Relaxed structures from a DFT study of N on O's site in amorphous In-Ga-Zn oxide (In:Ga:Zn = 2:2:1)

They can include metastable forms and reference structures, such as a clean host or a free molecule. Learned potentials proposed many of the starting structures, and made any amorphous part.

A periodic cell (Ga28In28O98Zn14), relaxed in r2SCAN:
168
Lattice="12.9176 0 0 0 12.9176 0 0 0 12.9176" pbc="T T T"
O 7.597 7.816 0.011
O 4.844 0.813 0.075
O 0.72 11.552 0.077
Ga 9.124 3.473 0.339
Ga 8.574 11.556 0.279
In 1.067 0.642 0.545
O 3.836 3.808 0.573
In 4.373 5.875 0.582
Ga 1.335 6.695 0.554
In 9.15 6.574 0.67
O 10.596 2.385 0.934
In 12.092 4.054 0.942
O 1.893 8.416 0.962
Ga 11.829 11.114 0.964
O 7.672 0.023 1.078
O 11.908 0.143 1.177
O 0.827 2.74 1.195
Ga 3.718 9.313 1.287
O 9.931 10.882 1.317
O 10.078 4.845 1.396
O 4.755 11.145 1.404
O 7.657 2.795 1.453
O 4.885 7.798 1.466
O 12.71 6.04 1.614
Ga 6.685 7.989 1.62
Zn 4.093 0.166 1.759
O 2.453 5.763 1.827
In 2.503 3.64 2.162
O 2.24 0.414 2.313
O 7.552 6.42 2.251
O 10.136 7.672 2.378
Zn 9.343 9.433 2.423
Zn 1.187 9.369 2.512
O 7.362 9.396 2.566
O 12.523 10.413 2.568
In 6.955 4.315 2.7
O 5.052 5.107 2.725
In 7.537 1.061 2.895
In 11.419 1.269 2.87
Ga 11.731 6.963 2.895
O 3.005 9.862 2.89
In 6.117 11.096 2.951
O 5.462 0.404 3.102
O 11.553 3.323 3.17
Zn 10.117 4.59 3.308
O 9.532 0.863 3.587
O 0.29 7.848 3.72
In 1.769 6.358 3.804
O 3.228 2.495 3.861
Ga 1.957 1.117 3.989
O 9.957 10.442 4.013
O 1.438 4.356 4.137
Zn 8.18 6.848 4.069
O 7.581 12.034 4.088
O 6.811 2.653 4.184
O 8.455 4.755 4.193
O 11.509 5.687 4.25
Ga 4.881 6.183 4.21
O 3.493 7.359 4.217
Ga 11.842 10.665 4.216
Zn 5.065 1.715 4.432
O 0.211 1.757 4.398
Ga 9.405 12.188 4.485
Ga 12.683 3.719 4.561
O 11.715 12.473 4.628
O 6.297 7.262 4.675
In 3.623 9.379 4.824
O 5.303 10.561 4.808
O 9.368 7.458 5.38
O 1.652 9.841 5.362
O 1.865 0.223 5.64
Zn 3.141 3.553 5.651
O 4.457 5.043 5.652
O 11.777 9.616 5.713
In 8.132 3.353 5.766
Ga 12.859 0.365 5.907
Zn 10.48 5.93 5.91
In 0.279 8.152 5.925
In 9.58 9.42 5.867
In 6.73 11.41 6.101
O 4.392 1.899 6.22
O 1.587 6.516 6.179
O 9.132 11.614 6.237
O 12.039 4.03 6.302
O 9.58 1.981 6.438
Ga 6.228 7.954 6.374
O 6.964 0.55 6.509
O 7.447 9.323 6.673
O 4.458 8.512 6.821
O 9.282 4.762 6.982
Ga 1.433 10.659 6.992
O 6.505 3.586 7.157
Ga 5.394 5.076 7.247
O 11.845 6.812 7.184
In 3.272 0.487 7.302
O 12.278 1.446 7.304
Ga 10.978 2.83 7.301
O 2.152 3.719 7.317
O 6.732 6.388 7.293
O 12.915 11.776 7.278
Ga 5.995 1.832 7.46
In 0.527 5.154 7.527
In 8.955 0.283 7.636
In 3.018 7.194 7.747
O 2.917 11.39 7.715
O 1.292 8.926 7.773
O 10.164 9.3 7.912
O 5.681 11.24 7.931
Ga 8.186 5.599 8.222
Zn 11.441 10.744 8.199
Ga 10.638 7.539 8.393
O 4.433 5.867 8.587
O 4.819 1.093 8.688
In 8.093 9.296 8.742
O 8.909 7.182 8.773
In 4.221 10.179 8.816
O 1.962 1.11 8.936
O 7.641 1.442 8.85
O 8.11 11.448 8.892
O 10.65 12.467 8.86
Ga 1.992 3 9.02
In 12.628 0.344 9.083
O 10.452 3.048 9.068
O 1.513 6.384 9.067
O 0.271 3.78 9.231
In 6.327 12.656 9.347
In 0.492 8.2 9.536
O 7.688 4.576 9.668
O 3.721 8.363 9.663
Zn 8.59 2.809 9.842
O 12.009 9.894 9.927
Zn 5.273 7.029 10.037
O 11.571 7.318 9.966
O 6.542 8.667 10.063
Zn 9.467 11.585 10.216
O 0.91 11.918 10.183
Ga 11.812 3.225 10.317
O 2.897 3.679 10.446
O 4.017 11.724 10.408
Ga 2.502 12.809 10.422
O 9.156 9.518 10.733
Zn 2.097 5.419 10.79
O 12.138 1.467 10.871
O 1.416 9.136 11.088
Ga 6.815 4.669 11.329
Ga 10.839 8.87 11.262
O 6.701 12.683 11.306
Ga 0.324 10.619 11.416
O 5.992 3.006 11.507
Zn 11.672 6.054 11.545
Ga 3.063 8.49 11.472
O 5.568 5.962 11.633
Ga 7.525 9.032 11.608
O 2.363 1.054 11.835
O 8.858 2.224 11.766
O 11.316 4.157 11.802
In 3.953 2.512 11.892
O 9.753 12.222 11.925
O 0.613 5.847 11.998
O 3.014 6.738 12.053
In 10.665 1.057 12.306
O 10.518 7.365 12.289
In 5.221 11.547 12.288
O 4.109 9.634 12.388
O 11.816 9.903 12.454
In 6.917 1.436 12.553
O 8.164 4.902 12.555
O 7.155 10.489 12.644

A periodic cell (Ga28In28O98Zn14), relaxed in r2SCAN:
168
Lattice="12.9176 0 0 0 12.9176 0 0 0 12.9176" pbc="T T T"
O 4.862 0.827 0.121
Ga 8.494 11.541 0.238
Ga 9.221 3.489 0.327
O 0.936 11.473 0.308
In 1.1 0.637 0.624
O 3.776 3.795 0.605
In 4.368 5.853 0.644
Ga 1.352 6.646 0.589
In 9.26 6.582 0.578
In 12.236 4.191 0.662
O 1.842 8.407 0.902
O 10.73 2.429 0.975
Ga 11.763 11.119 0.957
O 11.915 0.103 1.139
O 7.579 12.873 1.116
O 9.887 10.764 1.166
O 0.758 2.744 1.255
O 10.212 4.861 1.346
Ga 3.706 9.327 1.309
O 7.737 2.789 1.45
O 4.904 7.818 1.422
Ga 6.715 7.985 1.538
O 4.727 11.142 1.454
O 12.755 6.061 1.655
Zn 4.138 0.185 1.815
O 2.482 5.783 1.887
In 2.443 3.659 2.213
O 7.57 6.413 2.151
O 10.232 7.713 2.186
O 2.314 0.548 2.357
Zn 9.324 9.4 2.401
Zn 1.131 9.331 2.462
O 7.351 9.377 2.549
O 12.424 10.315 2.504
In 6.966 4.312 2.655
O 5.073 5.111 2.744
In 7.542 1.069 2.892
In 11.423 1.295 2.881
Ga 11.724 6.961 2.901
O 2.935 9.794 2.899
In 6.129 11.08 2.978
O 5.501 0.397 3.168
Zn 10.089 4.578 3.234
O 9.511 0.646 3.399
O 11.035 3.062 3.844
O 0.257 7.864 3.757
In 1.691 6.328 3.877
Ga 2.016 1.235 4.041
O 3.276 2.624 3.954
O 1.256 4.348 4.021
Zn 8.062 6.833 3.999
O 9.941 10.432 3.965
O 8.407 4.81 4.148
O 6.847 2.652 4.178
O 11.491 5.636 4.2
Ga 4.85 6.155 4.246
Ga 11.832 10.707 4.167
O 3.438 7.302 4.267
O 7.537 11.912 4.281
O 0.268 1.82 4.362
Zn 5.091 1.77 4.456
Ga 9.362 12.145 4.498
O 11.858 12.517 4.508
Ga 12.538 3.765 4.63
O 6.247 7.271 4.68
In 3.56 9.327 4.836
O 5.189 10.555 4.789
O 9.393 7.452 5.122
O 1.639 9.845 5.435
O 1.925 0.303 5.661
In 8.177 3.442 5.742
O 11.773 9.752 5.717
Ga 0 0.428 5.849
Zn 3.221 3.542 5.823
O 4.492 5.079 5.75
In 9.534 9.336 5.766
Zn 10.471 5.989 5.885
In 0.265 8.202 5.952
In 6.538 11.359 6.149
O 4.441 1.884 6.264
O 1.522 6.48 6.268
O 9.52 11.717 6.277
O 9.521 2.001 6.439
O 12.031 4.105 6.423
Ga 6.217 7.957 6.383
O 6.933 0.445 6.609
O 7.427 9.358 6.615
O 4.447 8.467 6.838
O 9.293 4.836 6.98
O 11.722 7.075 6.963
O 6.559 3.562 7.145
Ga 1.405 10.612 7.095
O 0.029 11.829 7.247
In 3.282 0.466 7.332
O 12.252 1.427 7.271
Ga 10.964 2.815 7.264
Ga 5.542 5.091 7.291
O 6.849 6.443 7.31
O 2.127 3.733 7.376
Zn 11.124 11.025 7.438
Ga 6.023 1.827 7.514
In 8.91 0.323 7.639
In 3.078 7.045 7.694
In 0.364 5.227 7.759
O 10.063 9.398 7.779
O 2.894 11.377 7.776
O 1.282 8.89 7.863
O 5.643 11.144 8.025
Ga 8.322 5.704 8.295
Ga 10.822 7.696 8.5
O 4.562 5.854 8.618
O 4.812 1.067 8.719
In 8.137 9.323 8.713
O 10.658 12.418 8.831
O 7.6 1.472 8.887
O 9.067 7.264 8.878
In 4.146 10.133 8.897
O 8.104 11.485 8.865
O 1.927 1.043 8.962
Ga 1.998 2.95 9.033
O 10.415 2.96 9.033
In 12.615 0.256 9.055
O 1.748 6.266 9.156
O 0.299 3.675 9.317
O 11.965 6.312 9.347
In 6.32 12.626 9.362
In 0.558 7.937 9.575
O 7.71 4.637 9.687
O 3.732 8.314 9.745
O 11.653 8.916 9.743
Zn 8.58 2.84 9.854
O 6.572 8.658 10.021
Zn 5.311 7.026 10.056
Zn 9.5 11.619 10.188
Ga 11.77 3.116 10.27
O 0.884 11.814 10.251
Ga 2.462 12.798 10.443
O 2.955 3.578 10.458
O 3.965 11.707 10.46
O 9.122 9.636 10.799
O 12.116 1.375 10.859
Zn 2.138 5.274 10.882
O 1.367 9.042 11.105
Zn 11.722 5.932 11.21
O 6.655 12.69 11.327
Ga 6.84 4.7 11.365
Ga 10.759 8.953 11.364
Ga 3.046 8.423 11.523
O 6.019 3.038 11.574
Ga 7.485 9.069 11.576
O 11.202 4.097 11.705
O 5.583 5.99 11.699
Ga 0.627 10.626 11.652
O 8.89 2.236 11.797
O 2.346 1.017 11.882
In 3.975 2.479 11.943
O 9.602 12.327 11.905
O 0.586 5.554 12.141
O 2.944 6.669 12.11
O 10.662 7.29 12.079
O 11.81 10.221 12.206
In 5.164 11.572 12.323
In 10.687 1.049 12.354
O 4.019 9.656 12.408
In 6.959 1.435 12.559
O 8.223 4.916 12.565
O 7.047 10.472 12.654
O 7.723 7.866 12.892

A periodic cell (Ga28In28O98Zn14), relaxed in r2SCAN:
168
Lattice="12.9176 0 0 0 12.9176 0 0 0 12.9176" pbc="T T T"
O 7.734 7.84 0.019
O 4.883 0.792 0.066
Ga 8.432 11.548 0.136
Ga 9.257 3.468 0.324
O 1.369 11.362 0.403
O 3.815 3.744 0.638
In 4.379 5.802 0.615
In 9.27 6.553 0.604
Ga 1.364 6.691 0.572
In 1.141 0.566 0.692
In 12.284 4.186 0.7
O 1.91 8.44 0.842
O 7.657 0.024 1.021
O 10.76 2.377 0.98
Ga 11.46 11.091 1.043
O 11.965 0.007 1.085
O 9.687 10.686 1.189
O 0.769 2.707 1.313
O 10.265 4.833 1.345
Ga 3.8 9.273 1.285
O 7.766 2.817 1.44
O 4.775 11.11 1.423
O 4.908 7.733 1.461
Ga 6.711 7.916 1.566
Zn 4.166 0.14 1.762
O 2.505 5.768 1.806
O 12.816 6.105 1.755
Zn 1.285 9.969 1.953
In 2.471 3.647 2.242
O 7.569 6.349 2.165
O 10.201 7.696 2.198
O 2.361 0.464 2.397
Zn 9.229 9.331 2.489
O 12.402 10.337 2.459
O 7.282 9.303 2.617
In 6.948 4.281 2.693
In 7.63 1.072 2.818
O 5.039 5.053 2.789
O 2.979 9.805 2.84
In 11.484 1.267 2.885
Ga 11.683 6.988 2.963
In 6.115 11.051 3.007
O 5.597 0.352 3.055
Zn 10.081 4.531 3.237
O 9.568 0.557 3.353
In 1.584 6.394 3.65
O 11.064 3.035 3.842
O 3.316 2.568 3.933
O 0.144 7.862 3.885
O 1.273 4.393 3.99
Zn 8.016 6.803 4.033
O 9.991 10.393 3.96
Ga 2.041 1.198 4.055
O 6.918 2.592 4.164
O 8.41 4.797 4.169
O 11.449 5.603 4.213
Ga 11.899 10.646 4.183
Ga 4.772 6.117 4.27
O 3.339 7.244 4.281
O 7.543 11.833 4.317
Zn 5.165 1.659 4.364
O 0.301 1.823 4.354
Ga 9.363 12.09 4.489
O 11.947 12.474 4.476
Ga 12.565 3.784 4.621
O 6.194 7.214 4.687
In 3.512 9.283 4.788
O 5.133 10.541 4.795
O 9.386 7.479 5.084
O 1.633 9.855 5.432
O 1.927 0.244 5.645
Ga 0.021 0.409 5.846
Zn 3.412 3.426 5.789
In 8.189 3.445 5.768
O 4.475 5.049 5.795
In 9.541 9.344 5.791
O 11.781 9.744 5.766
Zn 10.435 6.021 5.87
In 0.293 8.193 5.991
O 4.622 1.724 6.155
In 6.469 11.296 6.18
O 9.596 11.709 6.265
O 9.537 2.002 6.445
O 12.08 4.096 6.435
O 1.465 6.434 6.443
Ga 6.175 7.933 6.38
O 7.417 9.318 6.589
O 6.981 0.314 6.706
O 4.406 8.428 6.796
O 9.28 4.877 6.981
O 11.671 7.099 7.02
O 6.555 3.537 7.149
Ga 1.485 10.671 7.069
Ga 11.011 2.789 7.245
O 12.26 1.393 7.268
Ga 5.531 5.064 7.336
O 6.811 6.438 7.34
O 0.065 11.824 7.273
In 3.17 0.708 7.363
O 2.484 2.868 7.353
Zn 11.17 11.008 7.436
Ga 6.051 1.772 7.479
In 8.963 0.293 7.641
In 0.122 5.419 7.836
In 3.048 7.067 7.762
O 10.027 9.424 7.816
O 2.943 11.492 7.76
O 1.324 8.951 7.888
O 5.764 10.937 8.149
Ga 8.311 5.731 8.303
Ga 10.763 7.772 8.561
O 4.844 1.037 8.707
O 4.52 5.816 8.652
In 8.048 9.356 8.706
O 10.696 12.402 8.838
O 7.654 1.468 8.881
O 9.019 7.299 8.902
In 4.066 10.189 8.924
O 8.168 11.486 8.885
O 10.455 3.026 9.006
In 12.644 0.215 9.08
O 1.84 0.971 9.134
Ga 1.979 2.882 9.091
O 0.324 3.733 9.216
O 1.677 6.298 9.222
In 6.368 12.608 9.323
O 11.891 6.393 9.428
In 0.548 8.028 9.592
O 7.717 4.635 9.677
O 3.724 8.316 9.723
Zn 8.62 2.853 9.816
O 11.641 8.989 9.8
Zn 5.31 7.014 10.058
O 6.594 8.588 10.058
Ga 11.812 3.148 10.238
Zn 9.566 11.572 10.19
O 0.815 11.794 10.429
O 2.897 3.568 10.507
O 3.912 11.685 10.516
Ga 2.409 12.76 10.559
O 12.134 1.413 10.822
Zn 2.104 5.282 10.887
O 9.136 9.632 10.865
O 1.393 9.043 11.141
Zn 11.704 5.943 11.28
O 6.714 12.644 11.301
Ga 6.873 4.697 11.363
Ga 10.777 8.983 11.441
Ga 3.07 8.397 11.526
O 6.018 3.048 11.566
Ga 7.498 9.014 11.598
O 11.263 4.079 11.714
O 5.609 5.976 11.708
O 8.924 2.225 11.774
Ga 0.687 10.591 11.818
O 9.734 12.244 11.931
O 2.329 1.025 11.963
In 3.971 2.463 11.951
O 2.956 6.638 12.09
O 10.684 7.316 12.143
O 0.566 5.564 12.194
In 10.72 1.053 12.313
In 5.178 11.537 12.288
O 4.156 9.552 12.381
O 11.872 10.188 12.378
In 6.968 1.438 12.491
O 8.29 4.904 12.525
O 7.022 10.432 12.644

A periodic cell (Ga28In28NO97Zn14, charge +1), relaxed in r2SCAN:
168
Lattice="12.9176 0 0 0 12.9176 0 0 0 12.9176" pbc="T T T"
O 4.905 0.783 0.013
Ga 8.419 11.553 0.077
Ga 9.231 3.468 0.345
O 1.333 11.356 0.43
O 3.881 3.694 0.643
In 4.37 5.783 0.65
In 9.259 6.534 0.626
Ga 1.364 6.636 0.606
In 1.148 0.568 0.687
In 12.296 4.18 0.735
O 1.881 8.387 0.882
O 7.738 0.078 0.96
O 10.69 2.318 0.961
Ga 11.434 11.069 0.997
O 11.948 12.901 1.008
O 9.66 10.714 1.175
O 0.769 2.708 1.334
Ga 3.767 9.289 1.292
O 7.723 2.846 1.428
O 10.266 4.788 1.379
O 4.761 11.112 1.421
O 4.886 7.749 1.461
Ga 6.696 7.921 1.548
Zn 4.183 0.16 1.717
O 2.472 5.635 1.835
O 12.831 6.062 1.839
Zn 1.205 9.903 1.968
In 2.567 3.489 2.245
O 7.564 6.355 2.163
O 10.21 7.719 2.166
O 2.426 0.721 2.353
Zn 9.231 9.341 2.467
O 12.334 10.352 2.461
O 7.294 9.305 2.586
In 11.308 1.169 2.702
In 6.943 4.31 2.692
In 7.546 1.109 2.754
O 5.034 5.079 2.771
O 2.919 9.867 2.811
O 5.601 0.352 2.99
Ga 11.638 6.982 2.998
In 6.108 11.016 2.997
Zn 10.253 4.389 3.3
O 9.446 0.669 3.45
In 1.519 6.33 3.637
O 11.469 2.928 3.727
O 0.128 7.853 3.891
O 3.462 2.586 4.049
Zn 8.019 6.773 4.028
O 9.893 10.469 3.962
O 8.505 4.719 4.105
Ga 2.345 1.046 4.196
O 6.837 2.621 4.176
O 11.433 5.609 4.237
Ga 4.724 6.156 4.24
O 3.271 7.259 4.22
Ga 11.794 10.715 4.16
O 1.464 4.317 4.252
O 11.931 12.584 4.349
Zn 5.182 1.649 4.424
O 7.426 11.896 4.377
Ga 9.223 12.145 4.524
O 6.187 7.18 4.677
In 3.448 9.302 4.74
O 5.228 10.286 4.749
Ga 12.808 3.511 4.817
O 0.736 1.707 4.953
O 9.379 7.514 5.041
O 1.606 9.861 5.446
N 3.059 12.79 5.477
Zn 2.929 3.774 5.633
O 4.573 0.269 5.681
In 8.12 3.449 5.736
O 11.742 9.811 5.742
O 4.35 5.116 5.775
Zn 10.396 6.042 5.841
In 9.415 9.382 5.777
Ga 12.63 0.446 5.897
In 0.241 8.211 5.979
In 6.108 11.605 6.093
Ga 6.126 7.991 6.334
O 9.685 11.812 6.253
O 9.467 2.057 6.493
O 12.098 4.06 6.462
O 1.432 6.42 6.456
O 7.372 9.333 6.602
O 7.022 0.483 6.758
O 4.353 8.44 6.833
O 6.402 3.518 7.046
O 9.238 4.873 6.959
O 11.631 7.1 7.016
Ga 1.509 10.67 7.078
O 0.144 11.953 7.126
O 12.037 1.398 7.35
O 2.768 2.823 7.313
Ga 10.893 2.899 7.302
Ga 5.422 5.083 7.293
O 6.735 6.427 7.298
Zn 11.192 10.97 7.396
In 3.207 0.624 7.457
In 8.992 0.272 7.676
Ga 6.353 1.877 7.82
In 3.011 7.06 7.767
O 9.992 9.427 7.781
In 0.071 5.461 7.853
O 1.183 8.967 7.871
O 5.67 11.019 8.064
O 2.806 11.445 8.056
Ga 8.238 5.755 8.26
Ga 10.711 7.776 8.548
O 4.908 1.108 8.657
O 4.461 5.792 8.664
In 7.996 9.354 8.658
O 10.751 12.289 8.837
O 8.962 7.307 8.877
O 8.14 11.494 8.879
O 7.76 1.497 9.026
Ga 2.07 2.91 9.021
In 4.102 10.111 8.954
In 12.653 0.211 9.091
O 1.857 1.003 9.136
O 10.477 3.187 9.07
O 0.393 3.721 9.149
O 1.635 6.319 9.243
O 11.84 6.388 9.439
In 6.317 12.525 9.36
O 7.659 4.645 9.639
In 0.501 8.044 9.605
O 3.68 8.274 9.757
O 11.585 8.985 9.791
Zn 8.704 2.969 9.905
O 6.518 8.643 10.037
Zn 5.269 6.992 10.063
Ga 11.903 3.176 10.234
Zn 9.584 11.479 10.16
O 0.823 11.8 10.438
O 2.912 3.581 10.49
O 4.009 11.732 10.496
Ga 2.436 12.73 10.541
O 12.132 1.42 10.785
Zn 2.087 5.282 10.889
O 9.105 9.599 10.86
O 1.362 9.034 11.162
Zn 11.685 5.921 11.292
O 6.761 12.605 11.305
Ga 6.855 4.708 11.354
Ga 10.745 8.948 11.442
O 6.02 3.041 11.504
Ga 3.028 8.366 11.561
Ga 7.465 8.994 11.583
O 11.315 4.04 11.735
O 5.589 5.974 11.718
O 8.924 2.249 11.774
Ga 0.675 10.593 11.827
O 2.34 0.999 11.95
In 3.975 2.455 11.923
O 9.747 12.217 11.879
O 2.942 6.607 12.129
In 10.687 1.053 12.235
O 0.547 5.555 12.217
O 10.666 7.288 12.154
In 5.184 11.523 12.299
In 6.969 1.441 12.437
O 4.085 9.57 12.384
O 11.858 10.155 12.358
O 8.303 4.901 12.495
O 7.008 10.408 12.653
O 7.708 7.807 12.911

A periodic cell (Ga28In28NO97Zn14, charge +1), relaxed in HSE06:
168
Lattice="12.9176 0 0 0 12.9176 0 0 0 12.9176" pbc="T T T"
O 4.91 0.796 0.027
O 7.782 7.863 0.034
Ga 8.448 11.573 0.093
Ga 9.235 3.482 0.324
O 1.296 11.374 0.402
In 9.295 6.532 0.619
Ga 1.317 6.579 0.607
O 1.712 8.366 0.613
In 1.153 0.567 0.747
O 3.864 3.715 0.664
In 12.295 4.144 0.719
In 4.365 5.803 0.657
O 7.759 0.146 0.883
O 10.679 2.301 0.946
Ga 11.467 11.075 1.007
O 11.954 12.912 1.022
O 9.684 10.769 1.206
Ga 3.979 9.398 1.322
O 0.776 2.704 1.376
O 7.742 2.91 1.429
O 10.279 4.772 1.369
O 4.945 7.776 1.44
O 4.863 11.123 1.46
Ga 6.752 7.913 1.569
Zn 4.24 0.189 1.752
O 2.464 5.655 1.848
O 12.82 6.009 1.839
Zn 1.223 9.852 1.833
O 7.61 6.353 2.163
O 10.24 7.717 2.155
In 2.558 3.514 2.252
O 2.45 0.641 2.387
Zn 9.267 9.346 2.458
O 12.366 10.341 2.455
O 7.322 9.321 2.588
In 11.258 1.149 2.696
In 7.566 1.185 2.668
In 6.957 4.337 2.698
O 5.064 5.104 2.749
O 2.903 9.708 2.735
O 5.697 0.331 2.997
Ga 11.647 6.952 2.993
In 6.169 11.022 3.075
Zn 10.254 4.365 3.292
O 9.394 0.621 3.42
O 11.451 2.884 3.743
In 1.516 6.292 3.666
O 0.139 7.801 3.897
O 3.472 2.574 4.018
Zn 8.036 6.757 4.045
O 9.892 10.465 3.981
O 8.506 4.71 4.112
Ga 11.794 10.714 4.144
Ga 2.354 1.042 4.211
O 6.847 2.623 4.166
O 11.416 5.591 4.228
O 3.275 7.197 4.2
O 1.456 4.289 4.26
Ga 4.741 6.128 4.251
O 11.913 12.586 4.317
Zn 5.208 1.623 4.426
O 7.423 11.773 4.537
Ga 9.195 12.133 4.543
O 6.202 7.157 4.666
In 3.438 9.221 4.707
O 5.157 10.289 4.733
Ga 12.803 3.474 4.819
O 0.739 1.684 4.959
O 9.39 7.529 5.04
O 1.635 9.853 5.421
N 3.091 12.862 5.533
Zn 2.949 3.746 5.63
O 4.583 0.232 5.657
In 8.098 3.467 5.741
O 11.761 9.81 5.721
O 4.389 5.064 5.762
Zn 10.402 6.051 5.837
In 9.397 9.383 5.78
Ga 12.6 0.435 5.874
In 0.25 8.218 5.971
In 6.03 11.51 6.165
Ga 6.121 7.941 6.335
O 9.741 11.86 6.25
O 9.416 2.063 6.502
O 12.102 4.049 6.456
O 1.441 6.437 6.478
O 7.352 9.294 6.622
O 4.334 8.335 6.724
O 6.964 0.346 6.929
O 9.232 4.871 6.949
O 11.645 7.1 7.008
Ga 1.521 10.689 7.034
O 6.395 3.491 7.059
O 0.145 11.965 7.095
O 11.99 1.393 7.316
O 2.78 2.838 7.331
Ga 10.863 2.909 7.276
Ga 5.412 5.067 7.312
O 6.742 6.386 7.282
Zn 11.199 10.961 7.38
In 3.2 0.642 7.5
In 8.999 0.255 7.684
In 0.078 5.473 7.841
In 3.025 7.079 7.793
O 1.16 8.998 7.835
O 9.988 9.417 7.764
Ga 6.362 1.872 7.868
O 5.572 10.915 8.136
O 2.768 11.466 8.069
Ga 8.239 5.747 8.258
Ga 10.724 7.77 8.535
O 4.905 1.096 8.67
O 4.466 5.809 8.671
In 7.99 9.305 8.665
O 10.744 12.281 8.828
O 8.98 7.294 8.854
O 8.147 11.434 8.865
O 7.8 1.512 9.028
Ga 2.076 2.937 9.028
O 10.489 3.233 9.042
In 12.62 0.241 9.056
O 1.832 1.042 9.148
O 0.404 3.749 9.146
In 3.958 10.184 9.143
O 1.635 6.349 9.243
In 6.345 12.478 9.257
O 11.861 6.396 9.425
O 7.656 4.655 9.644
In 0.518 8.075 9.569
O 3.656 8.3 9.84
O 11.591 8.97 9.784
Zn 8.729 2.998 9.886
Zn 5.208 7.038 10.142
O 6.57 8.604 10.077
Zn 9.596 11.444 10.15
Ga 11.903 3.199 10.21
O 2.929 3.581 10.497
O 0.74 11.912 10.463
O 3.877 11.772 10.591
Ga 2.352 12.819 10.6
O 12.084 1.442 10.741
Zn 2.112 5.296 10.877
O 9.136 9.589 10.874
O 1.41 9.213 10.99
O 6.66 12.633 11.211
Zn 11.709 5.91 11.276
Ga 6.862 4.726 11.362
Ga 10.765 8.927 11.439
O 6.01 3.065 11.524
Ga 7.494 9.014 11.602
O 11.315 4.031 11.728
Ga 2.881 8.403 11.743
O 8.922 2.268 11.759
O 5.606 5.981 11.764
Ga 0.626 10.646 11.786
O 9.724 12.246 11.851
O 2.306 1.07 12.012
In 3.973 2.482 11.956
O 2.958 6.588 12.13
In 10.679 1.063 12.209
O 0.555 5.489 12.214
O 10.704 7.276 12.157
In 6.976 1.43 12.325
In 5.178 11.571 12.291
O 4.062 9.617 12.412
O 11.841 10.165 12.353
O 8.33 4.925 12.473
O 7.026 10.469 12.611
